Relaxed point defects in CuTaN2 (R-3m)

Each is one defect in a periodic cell, named by the atoms that it adds and removes. Nearby atoms may have rearranged, and its site needn't be the most stable one. Unless it was free, the lattice is the bulk crystal's, which may come from another functional.

One N vacancy (Cu18N35Ta18, charge +3), loosely relaxed in r2SCAN:
71
Lattice="-3.1393 -7.2499 5.7961 -7.8482 -0.9062 -5.7961 0 -9.0623 -5.7961" pbc="T T T"
Ta -6.078 -10.989 -8.449
Ta -7.842 -7.935 -8.406
N -7.837 -11.707 -7.666
N -6.305 -9.071 -7.73
N -3.17 -9.101 -7.679
N -9.439 -14.475 -7.649
N -7.82 -6.24 -7.537
Cu -6.42 -9.063 -5.86
Cu -9.402 -14.331 -5.804
Cu -4.595 -11.828 -5.787
Cu -7.929 -11.695 -5.816
Cu -9.309 -9.061 -5.829
Cu -3.019 -9.113 -5.828
Cu -4.63 -6.305 -5.846
Cu -6.301 -3.55 -5.793
Cu -7.887 -6.392 -5.711
N -9.522 -14.497 -3.958
N -7.793 -11.781 -3.982
N -4.754 -11.792 -3.961
N -3.044 -9.144 -3.974
N -9.438 -9.049 -3.97
N -6.269 -9.005 -4
N -4.732 -6.388 -3.999
N -3.061 -3.654 -3.989
N -6.248 -14.483 -3.925
N -1.558 -11.695 -3.917
N -7.819 -6.287 -3.887
N -1.466 -6.33 -3.921
N -6.261 -3.518 -3.941
Ta -3.068 -7.267 -3.156
Ta -7.86 -15.369 -3.14
Ta -3.18 -12.727 -3.144
Ta -9.389 -12.587 -3.124
Ta -4.687 -4.581 -3.144
Ta -4.783 -9.958 -3.048
Ta -7.843 -9.931 -3.041
Ta -9.405 -7.214 -3.008
Ta -7.858 -4.58 -2.725
Ta -1.642 -4.455 -2.688
Ta -6.29 -12.697 -2.647
Ta -1.743 -10.076 -2.609
Ta -6.242 -7.255 -2.634
N -7.894 -13.622 -1.89
N -9.37 -10.886 -1.86
N -6.266 -10.811 -1.878
N -7.849 -8.183 -1.856
N -4.639 -8.192 -1.888
N -1.557 -8.146 -1.899
N -3.178 -5.457 -1.897
N -4.657 -13.563 -1.825
N -3.212 -10.933 -1.779
N -6.207 -5.389 -1.83
N -4.617 -2.777 -1.823
N -1.623 -2.646 -1.817
Cu -0.47 -0.739 -0.133
Cu -4.764 -13.576 0.029
Cu -6.277 -10.908 -0.037
Cu -7.688 -8.166 -0.018
Cu -4.761 -8.134 -0.03
Cu -6.337 -5.502 0.025
Cu -3.088 -5.362 -0.041
Cu -1.747 -2.795 0.041
Cu -3.068 -10.912 0.056
N -7.896 -8.203 1.817
N -4.657 -8.087 1.828
N -3.147 -5.467 1.816
N -3.174 -10.812 1.893
Ta -6.209 -8.995 2.627
Ta -3.084 -9.056 3.035
Ta -4.73 -6.361 3.112
N -3.088 -7.217 4.005

One N vacancy (Cu18N35Ta18, charge +1), loosely relaxed in r2SCAN:
71
Lattice="-3.1393 -7.2499 5.7961 -7.8482 -0.9062 -5.7961 0 -9.0623 -5.7961" pbc="T T T"
Cu -7.878 -10.012 -11.183
Ta -6.19 -10.946 -8.556
Ta -7.849 -8.048 -8.499
N -9.421 -14.447 -7.685
N -7.844 -11.759 -7.722
N -6.301 -9.08 -7.729
N -3.175 -9.106 -7.664
N -7.839 -6.308 -7.626
Cu -7.883 -11.637 -5.858
Cu -6.45 -9.087 -5.861
Cu -9.354 -14.603 -5.84
Cu -4.7 -11.887 -5.779
Cu -9.364 -9.125 -5.803
Cu -3.016 -8.979 -5.822
Cu -7.847 -6.297 -5.778
Cu -4.645 -6.348 -5.807
Cu -6.372 -3.562 -5.811
N -9.461 -14.486 -3.992
N -7.825 -11.814 -4.006
N -1.597 -11.745 -3.996
N -3.125 -9.104 -3.98
N -6.244 -9.028 -4.01
N -1.528 -6.349 -3.966
N -3.153 -3.651 -3.97
N -6.236 -3.606 -3.967
N -6.228 -14.496 -3.928
N -4.766 -11.795 -3.943
N -9.494 -9.049 -3.935
N -7.849 -6.396 -3.935
N -4.745 -6.311 -3.949
Ta -7.843 -15.377 -3.159
Ta -7.865 -9.94 -3.204
Ta -3.159 -7.259 -3.165
Ta -7.841 -4.544 -3.193
Ta -3.161 -12.751 -3.134
Ta -3.083 -1.781 -3.1
Ta -9.39 -12.647 -3.003
Ta -1.579 -4.493 -3.012
Ta -4.755 -9.976 -2.916
Ta -6.276 -12.689 -2.668
Ta -1.674 -10.023 -2.701
Ta -6.275 -7.253 -2.708
Ta -9.436 -7.21 -2.695
Ta -4.678 -4.578 -2.721
N -7.885 -13.632 -1.867
N -9.35 -10.889 -1.863
N -6.306 -10.833 -1.869
N -7.839 -8.222 -1.869
N -4.663 -8.161 -1.857
N -1.561 -8.164 -1.892
N -3.1 -5.458 -1.863
N -1.61 -2.73 -1.87
N -4.665 -13.566 -1.829
N -3.175 -10.902 -1.838
N -6.319 -5.414 -1.837
N -4.677 -2.707 -1.825
Cu -4.779 -13.731 0.001
Cu -6.313 -10.835 -0.023
Cu -3.057 -10.82 0.008
Cu -7.844 -8.077 -0.032
Cu -4.681 -8.132 0.01
Cu -6.32 -5.531 0.018
Cu -3.198 -5.45 -0.004
Cu -1.428 -2.649 -0.036
N -7.862 -8.183 1.806
N -3.129 -10.82 1.855
N -4.667 -8.098 1.871
N -3.112 -5.504 1.86
Ta -3.096 -9.064 3.142
Ta -4.734 -6.383 3.107
N -3.135 -7.248 4.145

One N vacancy (Cu18N35Ta18, charge +2, atomic moments summing to 0.5 μB), loosely relaxed in r2SCAN:
71
Lattice="-3.1393 -7.2499 5.7961 -7.8482 -0.9062 -5.7961 0 -9.0623 -5.7961" pbc="T T T"
Ta -6.134 -10.975 -8.481
Ta -7.853 -7.992 -8.433
N -9.429 -14.449 -7.68
N -7.845 -11.762 -7.708
N -6.306 -9.081 -7.721
N -3.165 -9.11 -7.671
N -7.839 -6.277 -7.587
Cu -6.463 -9.095 -5.856
Cu -9.425 -14.552 -5.826
Cu -4.629 -11.918 -5.756
Cu -7.883 -11.64 -5.848
Cu -9.347 -9.129 -5.81
Cu -3.007 -9.001 -5.82
Cu -4.629 -6.357 -5.81
Cu -7.836 -6.262 -5.753
Cu -6.363 -3.537 -5.799
Cu -0.144 -9.164 -5.607
N -9.496 -14.497 -3.968
N -7.817 -11.813 -3.999
N -1.595 -11.718 -3.981
N -3.095 -9.126 -3.974
N -6.247 -9.023 -4.009
N -4.733 -6.313 -3.957
N -3.149 -3.655 -3.978
N -6.237 -3.571 -3.952
N -6.25 -14.499 -3.932
N -4.771 -11.801 -3.93
N -9.486 -9.057 -3.947
N -7.835 -6.378 -3.921
N -1.489 -6.358 -3.949
Ta -7.864 -9.934 -3.194
Ta -3.136 -7.277 -3.166
Ta -7.838 -4.52 -3.171
Ta -7.866 -15.389 -3.149
Ta -3.165 -12.76 -3.13
Ta -3.076 -1.775 -3.113
Ta -9.37 -12.629 -3.017
Ta -1.592 -4.471 -3.007
Ta -4.777 -9.974 -2.946
Ta -4.666 -4.615 -2.752
Ta -6.274 -7.25 -2.691
Ta -9.423 -7.196 -2.732
Ta -6.273 -12.695 -2.648
Ta -1.713 -10.051 -2.647
N -7.888 -13.64 -1.868
N -9.354 -10.887 -1.858
N -6.3 -10.83 -1.87
N -7.842 -8.217 -1.866
N -4.652 -8.163 -1.876
N -1.569 -8.164 -1.891
N -3.093 -5.46 -1.87
N -1.611 -2.719 -1.874
N -4.66 -13.582 -1.829
N -3.197 -10.91 -1.808
N -6.308 -5.41 -1.834
N -4.65 -2.731 -1.792
Cu -4.724 -13.749 0.013
Cu -6.316 -10.833 -0.026
Cu -3.042 -10.818 0.023
Cu -7.845 -8.095 -0.023
Cu -4.721 -8.14 -0.017
Cu -6.326 -5.526 0.017
Cu -3.19 -5.423 -0.016
Cu -1.451 -2.637 -0.03
N -7.895 -8.205 1.82
N -4.681 -8.102 1.839
N -3.103 -5.492 1.84
N -3.127 -10.822 1.862
Ta -4.756 -6.379 3.049
Ta -3.086 -9.064 3.116
N -3.137 -7.239 4.069

One Cu vacancy (Cu17N36Ta18, charge -1), loosely relaxed in r2SCAN:
71
Lattice="-3.1393 -7.2499 5.7961 -7.8482 -0.9062 -5.7961 0 -9.0623 -5.7961" pbc="T T T"
N -7.853 -9.972 -9.802
Ta -6.297 -10.915 -8.896
Ta -7.823 -8.188 -8.905
N -7.813 -11.749 -7.667
N -6.323 -9.059 -7.673
N -7.884 -6.344 -7.654
N -9.454 -14.483 -7.622
N -3.138 -9.113 -7.61
Cu -9.318 -14.379 -5.776
Cu -7.806 -11.922 -5.826
Cu -4.67 -11.82 -5.828
Cu -9.417 -9.068 -5.795
Cu -3.292 -9.036 -5.766
Cu -6.189 -8.939 -5.83
Cu -4.824 -6.406 -5.768
Cu -7.767 -6.329 -5.802
Cu -6.305 -3.76 -5.779
N -7.876 -11.796 -3.98
N -4.705 -11.737 -3.976
N -6.243 -9.091 -3.986
N -1.606 -6.36 -3.968
N -3.178 -3.64 -3.975
N -9.388 -14.47 -3.93
N -6.264 -14.54 -3.918
N -9.435 -9.033 -3.937
N -3.183 -9.046 -3.924
N -7.891 -6.333 -3.949
N -4.672 -6.318 -3.925
N -6.279 -3.678 -3.938
Ta -6.281 -7.236 -3.181
Ta -6.275 -12.704 -3.113
Ta -3.129 -12.71 -3.113
Ta -7.856 -9.967 -3.084
Ta -1.605 -9.924 -3.072
Ta -1.536 -4.513 -3.101
Ta -3.127 -1.796 -3.113
Ta -7.859 -15.422 -2.683
Ta -9.448 -12.703 -2.695
Ta -9.381 -7.291 -2.726
Ta -3.128 -7.253 -2.712
Ta -7.858 -4.509 -2.683
Ta -4.71 -4.513 -2.683
Ta -4.704 -9.981 -2.615
N -4.708 -13.538 -1.857
N -6.313 -10.899 -1.871
N -7.804 -8.171 -1.875
N -1.551 -8.186 -1.858
N -4.723 -2.677 -1.879
N -1.599 -2.748 -1.865
N -7.808 -13.578 -1.82
N -9.38 -10.857 -1.827
N -3.094 -10.885 -1.849
N -4.742 -8.127 -1.81
N -6.281 -5.481 -1.821
N -3.11 -5.423 -1.816
Cu -4.681 -13.46 -0.016
Cu -3.216 -10.885 0.004
Cu -6.163 -10.81 -0.027
Cu -4.797 -8.277 0.034
Cu -7.696 -8.183 -0.031
Cu -6.316 -5.399 0.032
Cu -3.183 -5.297 0.029
Cu -1.67 -2.835 -0.019
N -7.848 -8.104 1.813
N -1.532 -2.734 1.827
N -3.102 -10.874 1.856
N -4.664 -8.157 1.877
N -3.174 -5.469 1.87
Ta -3.164 -9.032 3.109
Ta -4.689 -6.301 3.1
N -3.134 -7.246 4.003

One Ta vacancy (Cu18N36Ta17, charge -5), loosely relaxed in r2SCAN:
71
Lattice="-3.1393 -7.2499 5.7961 -7.8482 -0.9062 -5.7961 0 -9.0623 -5.7961" pbc="T T T"
N -7.814 -9.95 -9.742
Ta -6.239 -10.894 -8.471
Ta -7.854 -8.184 -8.528
N -3.148 -9.076 -7.684
N -9.433 -14.454 -7.606
N -7.888 -11.747 -7.64
N -6.259 -9.06 -7.613
N -7.861 -6.371 -7.614
Cu -3.078 -9.026 -5.855
Cu -9.243 -14.447 -5.774
Cu -7.875 -11.849 -5.805
Cu -4.75 -11.74 -5.795
Cu -6.24 -9.206 -5.774
Cu -9.381 -8.943 -5.835
Cu -7.983 -6.307 -5.776
Cu -4.621 -6.293 -5.817
Cu -6.319 -3.693 -5.782
N -6.23 -14.531 -3.973
N -7.764 -11.99 -4.003
N -9.614 -9.044 -4.035
N -3.114 -9.034 -4.015
N -6.154 -8.886 -3.989
N -4.694 -6.321 -3.975
N -3.108 -3.642 -3.953
N -9.465 -14.551 -3.944
N -4.709 -11.795 -3.948
N -7.832 -6.282 -3.945
N -1.552 -6.305 -3.921
N -6.302 -3.569 -3.942
Ta -7.803 -15.36 -3.112
Ta -9.375 -12.592 -3.098
Ta -1.572 -9.98 -3.13
Ta -9.364 -7.35 -3.122
Ta -4.746 -4.509 -3.111
Ta -3.066 -1.765 -3.06
Ta -4.849 -9.982 -3.022
Ta -3.141 -7.227 -3.042
Ta -3.15 -12.641 -2.762
Ta -6.357 -12.58 -2.727
Ta -6.339 -7.379 -2.713
Ta -7.858 -4.582 -2.707
Ta -1.58 -4.541 -2.658
N -7.848 -13.659 -1.855
N -3.068 -10.838 -1.873
N -1.589 -8.175 -1.873
N -4.668 -8.147 -1.855
N -6.224 -5.385 -1.852
N -4.689 -13.617 -1.802
N -9.568 -11.071 -1.798
N -6.081 -10.895 -1.783
N -7.954 -7.927 -1.798
N -3.163 -5.462 -1.837
N -4.698 -2.765 -1.837
N -1.63 -2.685 -1.841
Cu -4.822 -13.573 0.042
Cu -6.352 -11.011 0.009
Cu -3.127 -10.94 -0.019
Cu -4.759 -8.108 -0.024
Cu -7.83 -8.012 0.01
Cu -6.389 -5.457 -0.014
Cu -3.021 -5.41 0.009
Cu -1.542 -2.791 -0.001
Cu -0.038 -0.084 0.01
N -3.165 -10.878 1.836
N -7.882 -8.195 1.846
N -4.731 -8.12 1.809
N -1.563 -2.763 1.84
N -3.17 -5.401 1.86
Ta -2.993 -9.079 3.01
Ta -4.665 -6.326 2.959
N -3.114 -7.255 3.959

One interstitial N atom (Cu18N37Ta18, charge +1), loosely relaxed in r2SCAN:
73
Lattice="-3.1393 -7.2499 5.7961 -7.8482 -0.9062 -5.7961 0 -9.0623 -5.7961" pbc="T T T"
N -7.094 -9.994 -10.592
N -8.037 -10.034 -9.77
Ta -6.277 -10.944 -8.892
Ta -7.85 -8.029 -8.37
N -6.28 -9.117 -7.694
N -7.828 -11.807 -7.578
N -3.144 -9.02 -7.597
N -7.871 -6.281 -7.585
Cu -9.297 -14.193 -5.766
Cu -4.718 -11.71 -5.807
Cu -3.243 -9.226 -5.771
Cu -6.312 -9.097 -5.821
Cu -9.271 -9.005 -5.801
Cu -7.88 -6.406 -5.755
Cu -4.699 -6.289 -5.792
Cu -6.176 -3.76 -5.793
Cu -7.879 -11.853 -5.742
N -4.761 -11.831 -3.961
N -9.376 -9.146 -3.973
N -6.318 -9.045 -3.953
N -9.488 -14.519 -3.926
N -6.295 -14.472 -3.909
N -7.786 -11.793 -3.905
N -1.543 -11.779 -3.885
N -3.112 -9.116 -3.937
N -4.749 -6.402 -3.949
N -1.505 -6.375 -3.93
N -7.798 -6.313 -3.922
N -6.346 -3.692 -3.946
N -3.16 -3.612 -3.944
Ta -9.391 -7.283 -3.239
Ta -7.879 -15.425 -3.056
Ta -3.187 -12.691 -3.084
Ta -9.397 -12.642 -3.117
Ta -4.756 -9.974 -3.135
Ta -3.15 -7.265 -3.036
Ta -4.71 -4.563 -3.04
Ta -1.635 -4.532 -2.989
Ta -7.871 -10.002 -2.724
Ta -6.271 -7.299 -2.662
Ta -7.891 -4.596 -2.65
Ta -6.294 -12.749 -2.594
Ta -1.635 -10.061 -2.603
Ta -3.184 -1.811 -2.592
N -4.671 -8.213 -1.852
N -3.158 -5.458 -1.897
N -4.771 -2.779 -1.856
N -7.909 -13.62 -1.829
N -4.646 -13.629 -1.835
N -9.434 -10.926 -1.841
N -6.238 -10.853 -1.827
N -3.195 -10.948 -1.832
N -7.905 -8.163 -1.831
N -1.592 -8.154 -1.838
N -9.458 -5.55 -1.802
N -6.243 -5.458 -1.792
N -1.547 -2.765 -1.798
Cu -10.108 -7.292 -0.576
Cu -3.036 -5.461 -0.066
Cu -4.746 -13.536 0.017
Cu -3.063 -10.97 -0.002
Cu -6.337 -10.9 0.012
Cu -4.861 -8.173 -0.003
Cu -7.575 -8.075 0.009
Cu -6.337 -5.535 0.05
Cu -1.678 -2.763 0.058
N -3.169 -10.874 1.83
N -3.159 -5.443 1.77
N -7.708 -8.195 1.869
N -4.755 -8.196 1.854
Ta -3.198 -9.043 2.926
Ta -4.723 -6.414 2.865
N -3.151 -7.28 3.83

One interstitial N atom (Cu18N37Ta18, charge +3), loosely relaxed in r2SCAN:
73
Lattice="-3.1393 -7.2499 5.7961 -7.8482 -0.9062 -5.7961 0 -9.0623 -5.7961" pbc="T T T"
N -7.476 -10.212 -10.97
N -7.868 -9.93 -9.917
Ta -6.106 -11.023 -8.37
Ta -7.852 -8.032 -8.402
N -3.155 -9.109 -7.657
N -7.857 -11.769 -7.579
N -6.299 -9.103 -7.649
N -7.807 -6.294 -7.569
Cu -10.294 -16.053 -6.401
Cu -9.19 -14.092 -5.756
Cu -4.637 -11.77 -5.761
Cu -6.327 -9.155 -5.784
Cu -3.217 -9.167 -5.809
Cu -9.324 -9.081 -5.816
Cu -4.651 -6.32 -5.81
Cu -7.953 -11.76 -5.731
Cu -7.933 -6.386 -5.744
Cu -6.224 -3.605 -5.738
N -9.37 -9.16 -3.978
N -3.059 -9.179 -3.958
N -4.748 -6.427 -3.971
N -9.488 -14.537 -3.947
N -6.288 -14.51 -3.921
N -7.797 -11.787 -3.899
N -4.764 -11.838 -3.935
N -1.546 -11.747 -3.881
N -6.327 -9.043 -3.93
N -1.483 -6.37 -3.927
N -7.8 -6.281 -3.922
N -3.073 -3.692 -3.943
N -6.276 -3.564 -3.874
Ta -9.39 -7.303 -3.262
Ta -9.418 -12.651 -3.135
Ta -3.174 -12.733 -3.127
Ta -4.775 -9.971 -3.12
Ta -3.072 -7.289 -3.131
Ta -4.716 -4.612 -3.115
Ta -3.093 -1.805 -3.121
Ta -7.859 -15.409 -3.043
Ta -7.867 -9.991 -2.677
Ta -7.872 -4.61 -2.703
Ta -1.627 -4.507 -2.653
Ta -6.31 -12.735 -2.646
Ta -1.737 -10.109 -2.585
Ta -6.243 -7.302 -2.645
N -4.675 -8.24 -1.877
N -1.582 -8.167 -1.868
N -3.173 -5.524 -1.892
N -7.887 -13.66 -1.844
N -4.653 -13.617 -1.835
N -3.22 -10.968 -1.775
N -9.449 -10.924 -1.798
N -6.237 -10.86 -1.827
N -7.91 -8.143 -1.833
N -9.449 -5.499 -1.797
N -6.221 -5.437 -1.808
N -4.611 -2.813 -1.787
N -1.599 -2.679 -1.805
Cu -3.004 -5.354 -0.065
Cu -4.747 -13.573 0.019
Cu -6.322 -10.904 0.015
Cu -7.795 -8.182 0.019
Cu -4.847 -8.208 -0.035
Cu -6.313 -5.539 0.036
Cu -3.073 -10.93 0.056
Cu -1.678 -2.787 0.056
N -4.696 -8.154 1.806
N -3.149 -5.456 1.77
N -3.188 -10.873 1.887
N -7.913 -8.242 1.875
Ta -3.131 -9.07 2.977
Ta -4.742 -6.394 3.05
N -3.102 -7.259 3.823

One interstitial N atom (Cu18N37Ta18, charge -1), loosely relaxed in r2SCAN:
73
Lattice="-3.1393 -7.2499 5.7961 -7.8482 -0.9062 -5.7961 0 -9.0623 -5.7961" pbc="T T T"
N -7.934 -9.935 -9.831
Ta -6.274 -10.853 -8.99
Ta -7.847 -8.184 -8.738
N -7.908 -11.839 -7.767
N -6.343 -9.054 -7.696
N -3.143 -9.073 -7.664
N -7.81 -6.331 -7.696
Cu -8.003 -11.765 -5.909
Cu -9.343 -9.116 -5.865
Cu -6.348 -3.672 -5.923
Cu -9.408 -14.341 -5.835
Cu -6.395 -8.974 -5.847
Cu -3.149 -8.893 -5.828
Cu -7.816 -6.251 -5.842
Cu -4.761 -6.311 -5.796
Cu -3.556 -12.08 -5.277
N -7.805 -11.789 -4.055
N -6.299 -3.642 -4.076
N -9.414 -14.534 -4.006
N -1.682 -11.794 -4.02
N -3.155 -9.104 -3.995
N -9.457 -9.028 -4.031
N -6.27 -8.996 -4.003
N -7.871 -6.375 -3.991
N -1.565 -6.294 -4.017
N -6.357 -14.473 -3.947
N -4.791 -11.799 -3.874
N -4.796 -6.291 -3.941
N -3.23 -3.62 -3.911
Ta -9.438 -12.684 -3.216
Ta -7.887 -9.947 -3.165
Ta -3.183 -7.207 -3.214
Ta -7.905 -4.492 -3.212
Ta -4.768 -9.957 -3.039
Ta -9.418 -7.22 -2.9
Ta -1.536 -4.557 -2.789
Ta -3.206 -1.845 -2.847
Ta -7.852 -15.376 -2.727
Ta -3.188 -12.699 -2.697
Ta -6.272 -12.625 -2.74
Ta -1.587 -9.933 -2.726
Ta -6.273 -7.203 -2.67
Ta -4.686 -4.475 -2.717
N -9.371 -10.878 -1.973
N -4.749 -13.679 -1.859
N -7.93 -13.549 -1.86
N -6.342 -10.809 -1.853
N -7.902 -8.183 -1.901
N -4.705 -8.163 -1.882
N -1.585 -8.119 -1.908
N -3.097 -5.599 -1.894
N -9.412 -5.447 -1.872
N -1.45 -2.751 -1.868
N -5.063 -2.543 -1.89
N -3.176 -10.852 -1.846
N -6.345 -5.37 -1.846
N -3.955 -3.063 -1.291
Cu -7.769 -8.067 -0.068
Cu -0.036 -0.103 -0.077
Cu -4.876 -13.67 -0.036
Cu -6.389 -10.868 0.012
Cu -2.977 -10.941 -0.023
Cu -4.841 -8.026 -0.035
Cu -6.333 -5.58 0.001
Cu -3.121 -5.579 -0.038
Cu -1.21 -2.793 -0.027
N -3.195 -10.886 1.791
N -4.756 -8.223 1.812
N -7.846 -8.07 1.765
N -3.161 -5.385 1.805
Ta -4.754 -6.369 2.562
Ta -3.129 -9.038 3.023
N -3.184 -7.219 3.877

One interstitial N atom (Cu18N37Ta18, charge -3), loosely relaxed in r2SCAN:
73
Lattice="-3.1393 -7.2499 5.7961 -7.8482 -0.9062 -5.7961 0 -9.0623 -5.7961" pbc="T T T"
N -7.881 -9.955 -9.773
Ta -7.827 -8.162 -8.651
Ta -4.713 -8.183 -8.353
N -9.505 -14.548 -7.636
N -7.793 -11.709 -7.648
N -6.3 -9.144 -7.636
N -3.093 -9.111 -7.62
N -7.747 -6.369 -7.59
Cu -4.659 -11.774 -5.915
Cu -9.419 -14.463 -5.785
Cu -7.825 -11.664 -5.817
Cu -6.317 -9.161 -5.788
Cu -9.361 -9.139 -5.802
Cu -3.144 -9.065 -5.784
Cu -4.673 -6.395 -5.794
Cu -6.39 -3.584 -5.81
Cu -7.798 -1.01 -5.809
Cu -7.848 -6.281 -5.742
N -4.699 -2.731 -4.631
N -7.818 -11.794 -3.982
N -4.722 -11.747 -4.012
N -9.45 -9.068 -3.964
N -4.753 -6.374 -3.969
N -6.619 -3.83 -3.957
N -2.787 -3.827 -3.957
N -9.431 -14.512 -3.927
N -6.263 -14.46 -3.891
N -1.569 -11.748 -3.907
N -3.112 -9.092 -3.946
N -6.241 -9.043 -3.945
N -7.819 -6.365 -3.893
N -1.516 -6.346 -3.923
Ta -4.705 -4.412 -3.312
Ta -6.191 -1.861 -3.338
Ta -3.217 -1.87 -3.333
Ta -9.455 -12.68 -3.125
Ta -3.133 -12.676 -3.144
Ta -7.841 -9.963 -3.111
Ta -9.4 -7.215 -3.054
Ta -3.129 -7.238 -3.135
Ta -6.243 -12.753 -2.783
Ta -4.731 -9.984 -2.765
Ta -1.57 -9.961 -2.756
Ta -6.301 -7.243 -2.669
Ta -7.841 -4.518 -2.536
Ta -1.604 -4.549 -2.518
N -4.693 -2.728 -2.012
N -9.363 -10.868 -1.857
N -6.302 -10.84 -1.859
N -7.87 -8.189 -1.86
N -3.206 -5.486 -1.875
N -4.678 -13.576 -1.837
N -7.857 -13.512 -1.823
N -3.137 -10.912 -1.826
N -4.66 -8.161 -1.849
N -1.592 -8.134 -1.844
N -6.225 -5.425 -1.797
N -1.625 -2.667 -1.809
Cu -4.721 -13.53 0.019
Cu -3.238 -10.898 0.037
Cu -6.119 -10.833 -0.013
Cu -4.769 -8.247 -0.011
Cu -7.764 -8.085 -0.019
Cu -3.148 -5.294 -0.048
Cu -1.664 -2.778 0.041
Cu -6.331 -5.475 0.058
N -4.68 -8.122 1.824
N -7.837 -7.764 1.826
N -3.152 -5.448 1.792
N -3.138 -10.819 1.891
Ta -4.753 -6.392 2.939
Ta -3.114 -9.1 3.15
N -3.134 -7.224 3.948

One interstitial N atom (Cu18N37Ta18, charge +2, atomic moments summing to 0.7 μB), loosely relaxed in r2SCAN:
73
Lattice="-3.1393 -7.2499 5.7961 -7.8482 -0.9062 -5.7961 0 -9.0623 -5.7961" pbc="T T T"
N -7.5 -10.149 -10.905
N -7.929 -9.912 -9.818
Ta -6.12 -11.017 -8.406
Ta -7.848 -8.073 -8.398
N -3.154 -9.111 -7.66
N -7.849 -11.774 -7.574
N -6.28 -9.103 -7.641
N -7.799 -6.291 -7.583
Cu -10.313 -16.06 -6.383
Cu -9.202 -14.104 -5.757
Cu -4.666 -11.747 -5.775
Cu -6.324 -9.158 -5.779
Cu -3.21 -9.162 -5.811
Cu -9.326 -9.086 -5.807
Cu -7.914 -6.381 -5.753
Cu -4.651 -6.328 -5.811
Cu -7.95 -11.758 -5.727
Cu -6.218 -3.612 -5.745
N -9.368 -9.16 -3.972
N -3.065 -9.165 -3.96
N -4.749 -6.429 -3.972
N -9.478 -14.537 -3.944
N -6.283 -14.504 -3.929
N -7.797 -11.78 -3.893
N -4.762 -11.834 -3.947
N -1.539 -11.759 -3.889
N -6.321 -9.046 -3.927
N -1.486 -6.363 -3.924
N -7.804 -6.288 -3.926
N -3.079 -3.692 -3.945
N -6.274 -3.572 -3.883
Ta -9.393 -7.303 -3.248
Ta -7.847 -15.412 -3.059
Ta -9.431 -12.667 -3.141
Ta -3.169 -12.709 -3.127
Ta -4.761 -9.971 -3.117
Ta -3.078 -7.273 -3.14
Ta -4.716 -4.607 -3.12
Ta -3.086 -1.807 -3.125
Ta -6.314 -12.741 -2.654
Ta -7.865 -10.006 -2.672
Ta -7.885 -4.616 -2.702
Ta -1.618 -4.525 -2.65
Ta -1.698 -10.088 -2.596
Ta -6.246 -7.315 -2.641
N -4.67 -8.241 -1.875
N -1.597 -8.159 -1.852
N -3.174 -5.523 -1.882
N -7.882 -13.661 -1.845
N -4.655 -13.614 -1.836
N -3.212 -10.967 -1.803
N -9.449 -10.922 -1.804
N -6.236 -10.867 -1.826
N -7.909 -8.144 -1.838
N -9.449 -5.503 -1.799
N -6.222 -5.44 -1.817
N -4.629 -2.815 -1.804
N -1.605 -2.683 -1.814
Cu -3.005 -5.361 -0.055
Cu -4.701 -13.58 0.021
Cu -6.324 -10.896 0.014
Cu -3.072 -10.941 0.039
Cu -7.802 -8.191 0.014
Cu -4.846 -8.211 -0.038
Cu -6.322 -5.544 0.028
Cu -1.664 -2.764 0.048
N -4.696 -8.16 1.801
N -3.155 -5.455 1.782
N -3.191 -10.877 1.873
N -7.905 -8.233 1.869
Ta -3.13 -9.069 2.979
Ta -4.73 -6.395 3.061
N -3.112 -7.27 3.825

One interstitial N atom (Cu18N37Ta18, charge -2, atomic moments summing to 0.9 μB), loosely relaxed in r2SCAN:
73
Lattice="-3.1393 -7.2499 5.7961 -7.8482 -0.9062 -5.7961 0 -9.0623 -5.7961" pbc="T T T"
N -7.875 -9.953 -9.769
Ta -7.829 -8.174 -8.651
N -7.786 -11.703 -7.651
N -9.506 -14.537 -7.627
N -6.294 -9.153 -7.647
N -3.091 -9.114 -7.626
N -7.746 -6.367 -7.578
Cu -4.652 -11.778 -5.917
Cu -9.411 -14.439 -5.778
Cu -7.821 -11.689 -5.816
Cu -6.324 -9.168 -5.797
Cu -9.35 -9.113 -5.806
Cu -3.153 -9.077 -5.786
Cu -4.668 -6.424 -5.793
Cu -6.365 -3.54 -5.788
Cu -7.836 -0.999 -5.808
Cu -7.885 -6.317 -5.729
N -4.715 -2.873 -4.753
N -7.817 -11.792 -3.977
N -4.725 -11.745 -4.012
N -9.447 -9.066 -3.966
N -6.246 -9.034 -3.954
N -4.753 -6.368 -3.969
N -9.422 -14.514 -3.92
N -6.268 -14.46 -3.903
N -1.569 -11.744 -3.903
N -3.111 -9.093 -3.947
N -7.822 -6.346 -3.88
N -1.514 -6.335 -3.926
N -6.616 -3.791 -3.945
N -2.787 -3.792 -3.94
Ta -4.704 -4.43 -3.29
Ta -6.202 -1.861 -3.318
Ta -3.215 -1.871 -3.32
Ta -9.446 -12.686 -3.117
Ta -3.143 -12.674 -3.143
Ta -7.837 -9.961 -3.113
Ta -3.121 -7.236 -3.136
Ta -9.403 -7.226 -3.046
Ta -6.248 -12.744 -2.764
Ta -4.734 -9.973 -2.795
Ta -1.58 -9.975 -2.737
Ta -6.297 -7.253 -2.666
Ta -7.843 -15.432 -2.577
Ta -1.588 -4.557 -2.514
Ta -7.857 -4.531 -2.538
N -4.689 -2.727 -2.02
N -6.294 -10.841 -1.853
N -7.872 -8.187 -1.861
N -3.204 -5.48 -1.877
N -4.677 -13.572 -1.84
N -7.856 -13.523 -1.818
N -9.364 -10.856 -1.849
N -3.149 -10.9 -1.817
N -4.659 -8.162 -1.849
N -1.595 -8.126 -1.848
N -6.214 -5.418 -1.815
N -1.63 -2.66 -1.808
Cu -4.745 -13.519 0.014
Cu -3.172 -10.886 0.048
Cu -6.168 -10.833 0.009
Cu -4.776 -8.232 -0.009
Cu -7.765 -8.095 -0.023
Cu -6.303 -5.44 0.04
Cu -3.11 -5.3 -0.048
Cu -1.678 -2.765 0.043
N -4.682 -8.132 1.827
N -7.835 -7.813 1.827
N -3.15 -5.445 1.795
N -3.135 -10.822 1.905
Ta -4.765 -6.386 2.912
Ta -3.119 -9.09 3.151
N -3.138 -7.218 3.947
